Relaxed structures from a DFT study of a Si dangling bond (backed by three C) near the interface of SiO2 on 4H-SiC(1-100)

They can include metastable forms and reference structures, such as a clean host or a free molecule. Learned potentials proposed many of the starting structures, and made any amorphous part.

A periodic cell (C80H3O69Si112, charge -1), relaxed in r2SCAN:
264
Lattice="12.3112 0 0 0 10.0772 0 -0.1149 0.7693 25.09" pbc="T T T"
Si 10.718 5.137 0.143
Si 7.651 5.158 0.197
Si 4.536 5.28 0.176
C 7.777 7.065 0.201
C 1.491 7.189 0.241
C 4.609 7.196 0.156
H 3.038 10.035 0.176
Si 1.463 5.293 0.305
C 10.757 7.056 0.394
Si 6.179 7.773 1.044
Si 6.102 2.698 1.139
Si 12.294 2.684 1.143
Si 3.027 2.793 1.125
C 6.079 4.58 1.051
Si 3.055 7.766 1.127
Si 9.183 2.724 1.226
C 9.145 4.551 1.155
C 12.292 4.553 1.15
C 3.036 4.684 1.179
Si 9.234 7.754 1.199
Si 12.274 7.761 1.19
C 3.046 9.636 1.2
C 12.241 9.648 1.194
C 6.171 9.658 1.162
C 9.195 9.66 1.181
Si 1.497 0.208 2.037
Si 4.596 0.209 2.019
C 1.528 2.1 2.03
C 4.553 2.107 2.006
Si 7.671 0.198 2.087
Si 10.727 0.198 2.088
C 7.632 2.092 2.076
C 10.746 2.091 2.065
Si 6.119 5.22 2.873
Si 9.19 5.217 2.895
Si 12.269 5.208 2.907
Si 3.042 5.256 2.942
C 3.056 7.145 2.92
C 6.153 7.122 2.852
C 9.207 7.115 2.957
C 12.292 7.11 2.951
Si 1.512 2.721 3.809
Si 4.572 2.718 3.796
Si 7.652 2.72 3.828
Si 10.743 2.715 3.823
C 1.508 4.607 3.84
C 4.586 4.608 3.805
C 7.645 4.604 3.815
C 10.73 4.598 3.815
Si 7.669 7.74 3.808
Si 10.749 7.737 3.829
Si 1.513 7.753 3.821
Si 4.607 7.757 3.776
C 1.502 9.643 3.822
C 4.597 9.647 3.806
C 7.669 9.63 3.849
C 10.738 9.63 3.853
Si 3.048 0.192 4.694
Si 6.126 0.195 4.704
Si 9.205 0.19 4.728
Si 12.281 0.193 4.716
C 3.044 2.088 4.701
C 6.112 2.088 4.696
C 9.202 2.087 4.718
C 12.282 2.089 4.71
Si 1.504 5.232 5.607
Si 4.588 5.232 5.579
Si 7.657 5.232 5.584
Si 10.737 5.231 5.585
C 1.513 7.128 5.612
C 4.599 7.13 5.573
C 7.666 7.125 5.595
C 10.746 7.123 5.612
Si 3.041 2.712 6.468
Si 6.122 2.711 6.458
Si 9.208 2.713 6.486
Si 12.275 2.714 6.478
C 3.051 4.603 6.498
C 6.117 4.599 6.473
C 9.204 4.602 6.485
C 12.267 4.603 6.499
Si 3.058 7.748 6.479
Si 9.207 7.749 6.487
Si 12.279 7.748 6.498
Si 6.133 7.751 6.471
C 3.046 9.637 6.481
C 6.13 9.639 6.484
C 9.212 9.638 6.506
C 12.28 9.637 6.499
C 4.586 2.084 7.333
C 1.495 2.086 7.361
C 7.663 2.086 7.357
C 10.749 2.094 7.4
Si 1.505 10.268 7.372
Si 4.588 10.266 7.353
Si 7.67 10.269 7.37
Si 10.75 10.272 7.393
Si 6.119 5.229 8.235
C 6.142 7.122 8.249
Si 3.052 5.228 8.28
Si 9.207 5.233 8.26
Si 12.26 5.231 8.278
C -0.039 7.124 8.291
C 3.061 7.123 8.274
C 9.209 7.127 8.272
Si 1.485 2.703 9.128
Si 4.591 2.71 9.082
Si 7.662 2.712 9.122
C 7.654 4.6 9.103
Si 4.62 7.737 9.144
C 4.595 9.621 9.127
C 7.678 9.638 9.149
Si 10.749 2.718 9.185
C 1.487 4.593 9.155
C 4.606 4.599 9.175
C 10.726 4.61 9.215
Si 1.512 7.747 9.154
Si 7.674 7.753 9.152
Si 10.729 7.753 9.184
C 1.5 9.634 9.159
C 10.755 9.643 9.18
C 3.05 2.052 9.92
C 6.108 2.075 9.965
C 9.194 2.084 10.027
Si 3.058 10.231 10.01
Si 6.127 10.268 9.997
Si 9.215 10.277 10.049
C -0.017 2.102 10.114
Si -0.025 10.275 10.086
Si 7.646 5.238 10.847
Si 1.481 5.239 10.92
C 1.516 7.13 10.938
C 4.662 7.117 10.936
C 7.679 7.137 10.943
Si 4.645 5.223 10.984
Si 10.717 5.261 11.02
C 10.71 7.154 10.999
Si 3.033 2.703 11.616
Si 6.066 2.68 11.716
Si 9.208 2.689 11.798
C 3.031 4.591 11.752
C 9.12 4.566 11.78
Si 3.108 7.7 11.779
Si -0.032 7.766 11.815
Si 6.172 7.804 11.836
C 3.072 9.572 11.799
C 6.136 9.678 11.768
C 9.219 9.697 11.843
Si -0.018 2.757 11.931
C 6.205 4.553 11.864
C -0.048 4.652 11.934
Si 9.174 7.819 11.88
C -0.021 9.629 11.889
C 4.514 2.093 12.596
C 7.602 2.119 12.637
C 1.61 2.051 12.655
C 10.732 2.09 12.723
Si 1.566 10.223 12.693
Si 4.59 10.279 12.656
Si 7.647 10.33 12.678
Si 10.759 10.293 12.796
O 8.697 4.946 13.155
O 3.278 6.929 13.238
O 12.236 7.106 13.32
Si 7.152 4.451 13.526
Si 2.987 5.337 13.456
O 6.381 7.498 13.469
O 8.973 7.565 13.515
Si 0.078 5.508 13.62
H 10.663 2.481 13.748
O 7.307 2.838 13.892
O 2.12 2.523 13.958
Si 3.765 2.776 14.13
H 4.624 9.823 14.062
O 1.56 5.249 14.202
O 1.722 9.716 14.226
O 7.608 9.722 14.196
O 4.002 4.404 14.332
Si 7.655 8.092 14.344
O 10.82 9.825 14.37
O 11.38 5.087 14.81
O 6.646 5.125 14.87
O 4.203 2.077 15.494
O 2.795 7.738 15.747
Si 1.76 8.995 15.669
O 7.65 7.812 15.939
Si 11.186 9.404 15.898
O 0.236 8.512 15.963
Si 11.334 4.678 16.375
Si 6.112 5.162 16.392
O 11.021 3.091 16.46
O 5.079 6.412 16.463
O 9.956 8.664 16.607
O 11.519 0.611 16.801
Si 3.989 7.527 16.84
O 2.278 10.095 16.756
Si 4.196 2.839 16.923
O 5.487 3.783 16.965
O 2.956 3.863 17.088
O 0.451 4.928 17.14
O 10.124 5.45 17.096
O 4.624 9.03 17.096
O 7.425 5.265 17.278
Si 8.507 8.345 17.253
Si 11.702 2.029 17.477
O 0.944 2.419 17.704
Si 3.585 10.148 17.73
Si 1.535 3.925 17.84
O 4.167 1.573 17.94
Si 8.802 5.524 18.032
O 7.783 9.632 17.973
O 3.255 7.104 18.224
O 8.678 7.136 18.355
O 11.046 2.137 18.938
O 8.901 4.348 19.158
O 3.185 9.59 19.198
O 1.818 4.324 19.375
Si 8.032 10.191 19.518
Si 3.345 8.01 19.572
O 9.605 9.781 19.63
O 7.897 1.775 19.79
O 4.834 7.778 20.138
Si 8.567 3.237 20.335
O 11.722 8.154 20.323
Si 11.293 2.146 20.546
O 2.105 7.592 20.488
O 7.026 9.301 20.481
Si 10.687 9.352 20.757
Si 1.216 4.333 20.881
O 0.215 3.07 21.014
O 11.553 10.703 21.044
O 9.915 2.775 21.107
O 0.401 5.73 21.053
Si 0.62 7.338 21.076
Si 6.122 8.051 21.082
O 6.919 6.648 21.243
O 7.784 4.167 21.439
O 2.454 4.141 21.94
O 9.71 8.928 21.95
Si 7.826 5.643 22.167
O 9.263 6.421 22.27
O 5.483 8.339 22.53
O 0.612 7.907 22.572
Si 9.453 7.833 23.105
O 2.929 8.965 23.116
Si 2.757 4.516 23.492
Si 4.467 8.929 23.62
O 7.338 5.465 23.714
Si 1.394 8.797 23.655
O 0.77 10.316 23.683
O 4.965 10.494 23.739
O 4.114 5.417 23.751
O 7.645 0.886 23.859
O 10.495 0.927 23.878
O 1.481 5.443 23.886
O 8.03 8.183 23.89
O 10.672 8.297 24.091
Si 11.982 1.05 24.565
Si 6.173 1.116 24.558
Si 9.069 1.214 24.604
O 2.864 3.267 24.566
O -0.072 2.664 24.766
O 5.958 2.725 24.75
O 9.045 2.833 24.823

A periodic cell (C80H3O69Si112, net moment 1 μB), relaxed in r2SCAN:
264
Lattice="12.3112 0 0 0 10.0772 0 -0.1149 0.7693 25.09" pbc="T T T"
Si 7.617 5.172 0.187
Si 4.53 5.284 0.171
C 7.767 7.075 0.202
C 1.49 7.189 0.234
C 4.607 7.197 0.152
H 3.037 10.036 0.171
Si 1.482 5.3 0.3
Si 10.733 5.175 0.37
C 10.747 7.058 0.387
Si 6.166 7.779 1.05
Si 6.096 2.698 1.136
Si 12.294 2.655 1.148
Si 3.027 2.79 1.119
C 9.141 4.543 1.129
C 6.072 4.583 1.055
Si 3.057 7.769 1.126
Si 9.183 2.7 1.222
C 12.3 4.54 1.152
C 3.033 4.683 1.179
Si 9.214 7.771 1.201
Si 12.287 7.77 1.189
C 3.044 9.638 1.195
C 12.237 9.648 1.191
C 6.168 9.662 1.158
C 9.191 9.664 1.179
Si 1.5 0.203 2.039
Si 4.593 0.21 2.02
C 1.527 2.096 2.026
C 4.551 2.109 2.003
Si 7.664 0.198 2.089
Si 10.724 0.194 2.093
C 7.632 2.094 2.067
C 10.744 2.089 2.067
Si 6.11 5.224 2.876
Si 9.181 5.222 2.916
Si 12.28 5.21 2.939
Si 3.045 5.258 2.943
C 3.055 7.146 2.916
C 6.15 7.124 2.851
C 9.207 7.117 2.949
C 12.29 7.11 2.945
Si 1.512 2.714 3.812
Si 4.57 2.717 3.797
Si 7.651 2.714 3.828
Si 10.742 2.71 3.831
C 1.51 4.604 3.836
C 4.584 4.608 3.804
C 7.643 4.602 3.803
C 10.728 4.598 3.811
Si 7.664 7.743 3.812
Si 10.749 7.74 3.836
Si 1.516 7.754 3.825
Si 4.604 7.759 3.781
C 1.501 9.643 3.819
C 4.595 9.648 3.803
C 7.668 9.631 3.845
C 10.736 9.629 3.851
Si 3.047 0.191 4.698
Si 6.123 0.194 4.707
Si 9.203 0.189 4.733
Si 12.28 0.191 4.721
C 3.043 2.088 4.698
C 6.111 2.088 4.691
C 9.2 2.087 4.715
C 12.281 2.089 4.708
Si 1.504 5.233 5.613
Si 4.587 5.233 5.582
Si 7.657 5.232 5.586
Si 10.736 5.231 5.594
C 1.511 7.127 5.608
C 4.597 7.13 5.571
C 7.666 7.125 5.59
C 10.745 7.122 5.609
Si 3.04 2.711 6.471
Si 6.122 2.71 6.46
Si 9.207 2.711 6.491
Si 12.274 2.713 6.484
C 3.05 4.602 6.494
C 6.118 4.598 6.466
C 9.203 4.601 6.481
C 12.267 4.602 6.496
Si 3.058 7.748 6.482
Si 9.206 7.749 6.49
Si 12.279 7.748 6.503
Si 6.132 7.751 6.474
C 3.045 9.637 6.479
C 6.129 9.638 6.481
C 9.211 9.638 6.503
C 12.279 9.636 6.497
C 4.585 2.083 7.329
C 1.494 2.085 7.359
C 7.662 2.086 7.354
C 10.748 2.094 7.397
Si 1.504 10.268 7.376
Si 4.587 10.265 7.356
Si 7.669 10.269 7.373
Si 10.749 10.272 7.397
Si 6.12 5.229 8.235
C 6.142 7.122 8.245
Si 3.051 5.228 8.282
Si 9.206 5.233 8.264
Si 12.26 5.231 8.282
C 3.06 7.123 8.271
C 9.209 7.127 8.269
C 12.272 7.124 8.289
Si 1.485 2.702 9.131
Si 4.59 2.709 9.083
Si 7.661 2.712 9.124
C 7.654 4.6 9.099
Si 4.62 7.737 9.145
C 4.594 9.621 9.124
C 7.678 9.638 9.147
Si 10.749 2.718 9.188
C 1.487 4.593 9.152
C 4.605 4.598 9.169
C 10.726 4.61 9.212
Si 1.512 7.747 9.156
Si 7.673 7.753 9.154
Si 10.729 7.753 9.186
C 1.499 9.634 9.157
C 10.755 9.642 9.178
C 3.05 2.051 9.918
C 6.107 2.074 9.962
C 9.194 2.083 10.024
Si 3.058 10.231 10.013
Si 6.126 10.268 9.998
C -0.017 2.102 10.113
Si -0.025 10.275 10.089
Si 9.214 10.277 10.05
Si 7.646 5.238 10.848
Si 1.482 5.239 10.922
C 1.516 7.13 10.936
C 4.662 7.117 10.932
C 7.679 7.137 10.94
Si 4.646 5.223 10.984
Si 10.717 5.261 11.021
C 10.71 7.154 10.997
Si 3.034 2.702 11.616
Si 6.065 2.679 11.716
C 3.032 4.59 11.749
Si 9.208 2.688 11.798
C 9.12 4.565 11.777
Si 3.108 7.7 11.78
Si -0.032 7.767 11.815
Si 6.172 7.804 11.835
C 3.072 9.571 11.799
C 6.136 9.678 11.766
C 9.219 9.696 11.841
Si -0.017 2.757 11.933
C 6.206 4.553 11.861
C -0.047 4.652 11.932
Si 9.174 7.819 11.88
C -0.02 9.629 11.888
C 4.514 2.092 12.594
C 7.602 2.118 12.634
C 1.61 2.051 12.655
C 10.732 2.09 12.722
Si 1.567 10.223 12.697
Si 4.59 10.278 12.657
Si 7.646 10.33 12.678
Si 10.759 10.293 12.796
O 8.698 4.946 13.15
O 3.28 6.928 13.235
O 12.236 7.107 13.318
Si 7.155 4.45 13.526
Si 2.988 5.336 13.457
O 6.38 7.495 13.465
O 8.971 7.564 13.513
Si 0.078 5.508 13.62
H 10.663 2.482 13.746
O 7.307 2.837 13.888
O 2.121 2.525 13.956
Si 3.766 2.775 14.13
H 4.625 9.821 14.062
O 1.561 5.248 14.2
O 1.725 9.718 14.23
O 7.607 9.721 14.194
O 4.005 4.403 14.329
Si 7.653 8.09 14.342
O 10.82 9.824 14.368
O 11.378 5.087 14.806
O 6.654 5.125 14.87
O 4.204 2.072 15.491
O 2.792 7.734 15.748
Si 1.76 8.994 15.673
O 7.648 7.811 15.936
Si 11.186 9.406 15.896
O 0.234 8.513 15.964
Si 11.333 4.683 16.372
Si 6.114 5.158 16.389
O 11.015 3.096 16.463
O 5.08 6.407 16.455
O 9.954 8.67 16.606
O 11.518 0.613 16.8
Si 3.994 7.524 16.832
O 2.28 10.086 16.768
Si 4.201 2.834 16.921
O 5.492 3.779 16.962
O 2.959 3.858 17.084
O 0.452 4.93 17.133
O 10.126 5.458 17.097
O 4.631 9.024 17.089
Si 8.504 8.35 17.245
O 7.423 5.265 17.282
Si 11.7 2.031 17.473
O 0.94 2.422 17.707
Si 3.596 10.143 17.729
Si 1.537 3.926 17.829
O 4.174 1.569 17.939
Si 8.802 5.535 18.026
O 7.778 9.641 17.965
O 3.27 7.097 18.224
O 8.674 7.145 18.354
O 11.042 2.135 18.938
O 8.904 4.369 19.168
O 3.217 9.583 19.206
O 1.818 4.331 19.366
Si 8.03 10.207 19.501
Si 3.365 8.001 19.568
O 9.604 9.791 19.618
O 7.903 1.789 19.786
O 4.851 7.751 20.149
Si 8.574 3.247 20.328
O 11.724 8.158 20.321
Si 11.292 2.152 20.54
O 2.117 7.591 20.485
O 7.026 9.324 20.478
Si 10.689 9.36 20.734
Si 1.216 4.335 20.866
O 0.215 3.073 21.015
O 9.919 2.785 21.111
O 0.399 5.734 21.053
Si 0.63 7.34 21.061
Si 6.139 8.066 21.075
O 11.543 10.708 21.053
O 7 6.696 21.255
O 7.796 4.174 21.451
O 2.449 4.145 21.935
O 9.695 8.921 21.923
Si 7.828 5.637 22.184
O 9.288 6.373 22.425
O 5.5 8.335 22.532
O 0.618 7.903 22.565
Si 9.409 7.87 23.084
O 2.937 8.964 23.11
Si 2.749 4.511 23.483
Si 1.404 8.795 23.639
Si 4.475 8.928 23.609
O 7.289 5.468 23.717
O 0.769 10.31 23.68
O 4.964 10.496 23.733
O 4.099 5.422 23.75
O 7.642 0.901 23.856
O 10.49 0.874 23.883
O 1.464 5.43 23.891
O 8.022 8.239 23.901
O 10.681 8.158 24.056
Si 11.98 1.039 24.558
Si 6.168 1.122 24.552
Si 9.066 1.21 24.597
O 2.858 3.266 24.562
O 5.956 2.732 24.745
O -0.095 2.659 24.759
O 9.075 2.833 24.81

A periodic cell (C80H3O69Si112, net moment 1 μB), relaxed in r2SCAN:
264
Lattice="12.3112 0 0 0 10.0772 0 -0.1149 0.7693 25.09" pbc="T T T"
Si 7.645 5.173 0.144
Si 4.542 5.309 0.153
C 7.823 7.062 0.163
C 1.521 7.234 0.246
C 4.618 7.224 0.153
H 3.057 10.073 0.169
Si 1.495 5.346 0.281
Si 10.717 5.364 0.323
C 10.783 7.159 0.639
C 6.091 4.606 1.019
Si 6.199 7.803 1.009
Si 6.112 2.723 1.115
Si 12.294 2.713 1.115
Si 3.042 2.829 1.117
C 9.185 4.588 1.083
C 12.267 4.609 1.065
Si 3.083 7.808 1.135
C 6.187 9.689 1.147
Si 9.212 2.742 1.193
C 3.045 4.72 1.166
Si 9.21 7.834 1.204
Si 0.03 7.858 1.205
C 3.063 9.679 1.195
C 9.197 9.712 1.192
C 12.274 9.717 1.203
Si 4.615 0.242 2.013
Si 1.524 0.263 2.041
C 4.57 2.141 1.992
C 7.652 2.139 2.048
C 1.532 2.156 2.011
Si 7.675 0.243 2.086
Si 10.742 0.238 2.093
C 10.761 2.131 2.053
Si 6.129 5.256 2.849
C 6.173 7.155 2.824
Si 3.059 5.295 2.93
Si 9.192 5.26 2.89
Si 12.285 5.26 2.901
C 3.074 7.182 2.917
C 0.012 7.159 2.959
C 9.208 7.158 2.959
Si 7.666 2.749 3.813
Si 1.522 2.756 3.8
Si 4.588 2.751 3.785
Si 10.755 2.751 3.816
C 1.513 4.643 3.808
C 4.601 4.642 3.786
C 7.659 4.635 3.781
C 10.741 4.64 3.789
Si 1.542 7.796 3.833
Si 4.627 7.793 3.769
Si 7.67 7.779 3.809
Si 10.762 7.777 3.83
C 1.521 9.686 3.818
C 4.613 9.681 3.797
C 7.678 9.669 3.841
C 10.752 9.667 3.847
Si -0.016 0.228 4.716
Si 3.066 0.228 4.694
Si 6.138 0.228 4.705
Si 9.216 0.223 4.726
C -0.018 2.126 4.698
C 3.056 2.125 4.685
C 6.127 2.122 4.681
C 9.214 2.122 4.703
Si 1.511 5.266 5.596
Si 4.601 5.264 5.568
Si 7.669 5.264 5.571
Si 10.747 5.265 5.579
C 1.527 7.161 5.609
C 4.613 7.161 5.561
C 7.674 7.156 5.585
C 10.757 7.155 5.603
Si -0.027 2.743 6.475
Si 3.052 2.741 6.461
Si 6.135 2.74 6.452
Si 9.218 2.741 6.482
C 3.059 4.632 6.477
C 6.13 4.627 6.454
C 9.214 4.631 6.468
C 12.276 4.633 6.484
Si -0.021 7.779 6.499
Si 3.074 7.777 6.48
Si 6.143 7.78 6.471
Si 9.216 7.778 6.484
C -0.021 9.667 6.492
C 3.059 9.667 6.474
C 6.141 9.668 6.477
C 9.221 9.667 6.497
C 4.597 2.112 7.32
C 7.673 2.113 7.349
C 1.506 2.113 7.35
C 10.758 2.121 7.389
Si 1.516 10.295 7.37
Si 4.6 10.293 7.352
Si 7.68 10.296 7.37
Si 10.758 10.299 7.392
Si 6.129 5.254 8.228
C 6.151 7.146 8.241
Si 3.059 5.252 8.272
Si 9.214 5.258 8.255
Si 12.267 5.256 8.274
C -0.031 7.149 8.284
C 3.071 7.147 8.268
C 9.216 7.151 8.262
Si 1.493 2.724 9.123
Si 4.6 2.732 9.077
Si 7.67 2.734 9.121
C 1.495 4.615 9.143
C 7.662 4.622 9.095
Si 4.63 7.759 9.143
C 4.605 9.643 9.119
C 7.687 9.66 9.144
Si 10.756 2.739 9.183
C 4.613 4.62 9.16
C 10.732 4.631 9.205
Si 1.519 7.769 9.153
Si 7.682 7.774 9.151
Si 10.736 7.774 9.181
C 1.508 9.656 9.151
C 10.76 9.664 9.172
C 3.059 2.072 9.91
C 6.115 2.095 9.96
C 9.202 2.105 10.024
Si 3.068 10.251 10.003
Si 6.136 10.287 9.998
C -0.01 2.119 10.104
Si -0.02 10.291 10.082
Si 9.222 10.298 10.05
Si 7.651 5.255 10.847
Si 1.486 5.254 10.917
C 1.52 7.145 10.934
C 4.671 7.134 10.93
C 7.685 7.154 10.938
Si 4.651 5.241 10.979
Si 10.72 5.277 11.018
C 10.713 7.17 10.991
Si 3.04 2.718 11.611
Si 6.07 2.695 11.717
C 3.037 4.606 11.745
Si 9.212 2.703 11.801
C 9.122 4.58 11.782
Si 3.114 7.715 11.774
Si -0.032 7.773 11.817
Si 6.18 7.819 11.839
C 3.081 9.587 11.784
C 6.143 9.693 11.768
C 9.224 9.712 11.843
Si -0.014 2.768 11.924
C 6.208 4.569 11.859
C -0.044 4.661 11.925
Si 9.18 7.835 11.879
C -0.019 9.639 11.881
C 1.613 2.063 12.643
C 4.517 2.107 12.595
C 7.605 2.131 12.638
C 10.739 2.099 12.722
Si 1.572 10.235 12.673
Si 4.593 10.293 12.652
Si 7.652 10.342 12.686
Si 10.765 10.301 12.801
O 8.694 4.964 13.155
O 3.284 6.94 13.228
O 12.214 7.099 13.317
Si 7.149 4.467 13.531
Si 2.989 5.349 13.454
O 6.395 7.506 13.47
O 8.984 7.577 13.514
Si 0.072 5.5 13.623
H 10.675 2.495 13.746
O 2.116 2.531 13.948
O 7.308 2.853 13.89
Si 3.76 2.782 14.132
H 4.622 9.831 14.056
O 1.56 5.265 14.196
O 1.73 9.705 14.192
O 7.615 9.727 14.202
O 3.995 4.411 14.334
Si 7.668 8.097 14.353
O 10.822 9.816 14.372
O 11.387 5.025 14.807
O 6.627 5.126 14.878
O 4.183 2.07 15.495
Si 1.773 8.982 15.631
O 2.822 7.74 15.723
O 7.674 7.805 15.95
O 0.26 8.47 15.919
Si 11.208 9.354 15.885
Si 11.322 4.602 16.372
Si 6.087 5.142 16.401
O 11.023 3.012 16.49
O 5.073 6.406 16.502
O 10.008 8.573 16.608
O 2.268 10.107 16.698
O 11.541 0.54 16.818
Si 4.165 2.816 16.933
Si 3.97 7.515 16.857
O 5.448 3.77 16.971
O 2.914 3.825 17.107
O 0.424 4.878 17.148
O 10.091 5.343 17.086
O 4.59 9.014 17.165
O 7.398 5.221 17.291
Si 8.567 8.258 17.271
Si 11.688 1.95 17.518
Si 3.521 10.139 17.734
O 0.91 2.382 17.799
Si 1.503 3.891 17.871
O 4.13 1.552 17.954
Si 8.786 5.428 18.038
O 7.928 9.545 18.065
O 3.179 7.082 18.212
O 8.71 7.042 18.365
O 10.995 1.969 18.976
O 8.853 4.237 19.162
O 3.003 9.575 19.168
O 1.777 4.328 19.399
Si 3.23 8.007 19.547
Si 8.026 10.044 19.634
O 7.88 1.63 19.834
O 9.514 9.575 20.049
O 4.703 7.862 20.142
Si 8.51 3.115 20.328
O 11.78 8.114 20.337
O 2.089 7.504 20.537
O 6.973 9.142 20.52
Si 11.253 2.068 20.579
Si 1.178 4.287 20.9
O 0.172 3.023 21.009
Si 10.775 9.235 20.98
O 9.87 2.713 21.127
O 0.359 5.674 21.145
Si 0.617 7.273 21.134
Si 5.992 7.949 21.08
O 6.52 6.412 21.187
O 11.542 10.659 21.167
O 7.62 3.996 21.397
O 8.931 6.406 21.8
O 2.426 4.097 21.952
Si 7.587 5.51 22.018
O 10.245 8.613 22.376
O 0.612 7.888 22.628
O 5.5 8.277 22.578
Si 9.466 7.358 23.004
O 2.947 8.989 23.096
Si 2.763 4.523 23.477
Si 4.48 8.94 23.614
O 4.121 5.43 23.734
O 7.38 5.462 23.655
Si 1.427 8.819 23.65
O 0.781 10.327 23.685
O 4.993 10.501 23.712
O 10.405 6.265 23.791
O 10.512 0.847 23.915
O 7.666 0.876 23.855
O 1.502 5.476 23.874
O 8.248 8.099 23.881
Si 6.189 1.134 24.539
Si 12.004 1.073 24.565
Si 9.083 1.214 24.601
O 2.869 3.289 24.565
O -0.091 2.697 24.732
O 5.982 2.746 24.726
O 9.094 2.841 24.79
